Relaxed structures from a DFT study of these cases:
- Br in place of one Pd atom 1.9 Å below the Pd(100) surface
- Br in place of one Pd atom 3.9 Å below the Pd(100) surface

They can include metastable forms, forms that only their symmetry keeps from distorting, and reference structures, such as a clean host or a free molecule. Many lattices were held, and may come from another functional. Learned potentials proposed many of the starting structures, and made any amorphous part.

A slab (1 Br and 47 Pd atoms), relaxed in rev-vdW-DF2 with the first 16 atoms held:
48
Lattice="7.8173 0 0 0 7.8173 0 0 0 23.3" pbc="T T F"
Pd 0 0 5.5
Pd 3.909 0 5.5
Pd 1.954 1.954 5.5
Pd 5.863 1.954 5.5
Pd 0 3.909 5.5
Pd 3.909 3.909 5.5
Pd 1.954 5.863 5.5
Pd 5.863 5.863 5.5
Pd 1.954 0 7.454
Pd 5.863 0 7.454
Pd 0 1.954 7.454
Pd 3.909 1.954 7.454
Pd 1.954 3.909 7.454
Pd 5.863 3.909 7.454
Pd 0 5.863 7.454
Pd 3.909 5.863 7.454
Pd 3.908 0 9.403
Pd 7.814 0 9.389
Pd 1.954 1.953 9.397
Pd 5.864 1.957 9.404
Pd 0.003 3.909 9.408
Pd 3.91 3.909 9.407
Pd 1.954 5.864 9.397
Pd 5.864 5.86 9.404
Pd 5.865 0.001 11.349
Pd 1.947 3.909 11.348
Pd 1.952 0 11.358
Pd 0.013 1.94 11.365
Pd 3.9 1.943 11.356
Pd 5.877 3.909 11.353
Pd 0.013 5.878 11.365
Pd 3.9 5.875 11.355
Pd 3.902 3.909 13.246
Pd 0.031 0 13.327
Pd 1.967 1.919 13.337
Pd 5.867 1.948 13.282
Pd 0.024 3.909 13.319
Pd 1.967 5.899 13.337
Pd 5.867 5.87 13.282
Pd 3.88 0.001 13.356
Pd 5.783 0 15.247
Pd 0.011 2.008 15.235
Pd 3.938 2.023 15.207
Pd 1.991 3.909 15.233
Pd 5.851 3.909 15.221
Pd 0.011 5.81 15.234
Pd 3.937 5.795 15.206
Br 7.768 0 16.818

A slab (1 Br and 47 Pd atoms), relaxed in rev-vdW-DF2 with the first 16 atoms held:
48
Lattice="7.8173 0 0 0 7.8173 0 0 0 23.3" pbc="T T F"
Pd 0 0 5.5
Pd 3.909 0 5.5
Pd 1.954 1.954 5.5
Pd 5.863 1.954 5.5
Pd 0 3.909 5.5
Pd 3.909 3.909 5.5
Pd 1.954 5.863 5.5
Pd 5.863 5.863 5.5
Pd 1.954 0 7.454
Pd 5.863 0 7.454
Pd 0 1.954 7.454
Pd 3.909 1.954 7.454
Pd 1.954 3.909 7.454
Pd 5.863 3.909 7.454
Pd 0 5.863 7.454
Pd 3.909 5.863 7.454
Pd 0 0 9.404
Pd 3.909 0 9.4
Pd 1.946 1.946 9.401
Pd 5.872 1.946 9.401
Pd 0 3.909 9.399
Pd 3.909 3.909 9.405
Pd 1.946 5.872 9.401
Pd 5.872 5.872 9.401
Pd 3.91 1.943 11.335
Pd 1.944 3.909 11.336
Pd 5.875 3.909 11.335
Pd 3.909 5.874 11.336
Pd 1.926 0.001 11.377
Pd 5.892 0 11.376
Pd 0 1.927 11.376
Pd 0 5.891 11.377
Pd 3.91 3.908 13.209
Pd 3.909 0.001 13.257
Pd 1.936 1.937 13.305
Pd 5.883 1.936 13.307
Pd 0 3.909 13.258
Pd 1.937 5.881 13.305
Pd 5.882 5.883 13.307
Br 7.809 0.007 14.532
Pd 3.908 2.065 15.224
Pd 2.066 3.911 15.224
Pd 5.753 3.911 15.225
Pd 3.907 5.753 15.224
Pd 2.285 0 15.423
Pd 5.523 0 15.433
Pd 0.003 2.294 15.431
Pd 0.003 5.532 15.425

A slab (1 Br and 47 Pd atoms), relaxed in rev-vdW-DF2 with the first 16 atoms held:
48
Lattice="7.8173 0 0 0 7.8173 0 0 0 23.3" pbc="T T F"
Pd 0 0 5.5
Pd 3.909 0 5.5
Pd 1.954 1.954 5.5
Pd 5.863 1.954 5.5
Pd 0 3.909 5.5
Pd 3.909 3.909 5.5
Pd 1.954 5.863 5.5
Pd 5.863 5.863 5.5
Pd 1.954 0 7.454
Pd 5.863 0 7.454
Pd 0 1.954 7.454
Pd 3.909 1.954 7.454
Pd 1.954 3.909 7.454
Pd 5.863 3.909 7.454
Pd 0 5.863 7.454
Pd 3.909 5.863 7.454
Pd 0 0 9.379
Pd 3.908 0 9.4
Pd 1.948 1.948 9.405
Pd 5.869 1.948 9.406
Pd 0 3.908 9.4
Pd 3.909 3.909 9.412
Pd 1.948 5.869 9.406
Pd 5.869 5.869 9.406
Pd 3.908 1.932 11.344
Pd 1.932 3.908 11.344
Pd 5.885 3.908 11.344
Pd 3.908 5.885 11.344
Pd 1.907 -0.001 11.373
Pd 5.91 0 11.373
Pd 0 1.907 11.372
Pd 0 5.909 11.373
Pd 3.909 3.908 13.231
Pd 3.909 0 13.287
Pd 1.931 1.931 13.265
Pd 5.886 1.931 13.265
Pd 0 3.908 13.287
Pd 1.931 5.886 13.265
Pd 5.886 5.886 13.265
Pd 1.993 0 15.183
Pd 5.825 0 15.181
Pd 0 1.993 15.183
Pd 3.909 1.974 15.175
Pd 1.975 3.908 15.176
Pd 5.843 3.908 15.176
Pd 0 5.824 15.182
Pd 3.909 5.843 15.176
Br 7.816 -0.001 16.798

A slab (1 Br and 47 Pd atoms), relaxed in rev-vdW-DF2 with the first 16 atoms held:
48
Lattice="7.8173 0 0 0 7.8173 0 0 0 23.3" pbc="T T F"
Pd 0 0 5.5
Pd 3.909 0 5.5
Pd 1.954 1.954 5.5
Pd 5.863 1.954 5.5
Pd 0 3.909 5.5
Pd 3.909 3.909 5.5
Pd 1.954 5.863 5.5
Pd 5.863 5.863 5.5
Pd 1.954 0 7.454
Pd 5.863 0 7.454
Pd 0 1.954 7.454
Pd 3.909 1.954 7.454
Pd 1.954 3.909 7.454
Pd 5.863 3.909 7.454
Pd 0 5.863 7.454
Pd 3.909 5.863 7.454
Pd 3.925 0 9.398
Pd 7.8 0 9.396
Pd 1.955 1.97 9.399
Pd 5.863 1.958 9.406
Pd 3.912 3.908 9.407
Pd 7.815 3.908 9.406
Pd 1.956 5.846 9.397
Pd 5.862 5.859 9.405
Pd 5.862 -0.001 11.395
Pd 3.934 1.978 11.389
Pd 7.792 1.979 11.388
Pd 1.955 3.907 11.396
Pd 5.864 3.908 11.379
Pd 3.936 5.837 11.388
Pd 7.79 5.835 11.388
Br 1.939 7.803 11.53
Pd 3.946 -0.001 13.402
Pd 7.779 -0.001 13.404
Pd 1.955 1.99 13.401
Pd 5.863 1.965 13.368
Pd 3.922 3.907 13.367
Pd 7.806 3.907 13.368
Pd 1.956 5.824 13.404
Pd 5.863 5.85 13.369
Pd 5.863 0 15.328
Pd 3.924 1.97 15.321
Pd 7.802 1.971 15.322
Pd 1.955 3.908 15.325
Pd 5.862 3.907 15.32
Pd 3.926 5.845 15.321
Pd 7.8 5.844 15.322
Pd 1.955 7.816 15.301
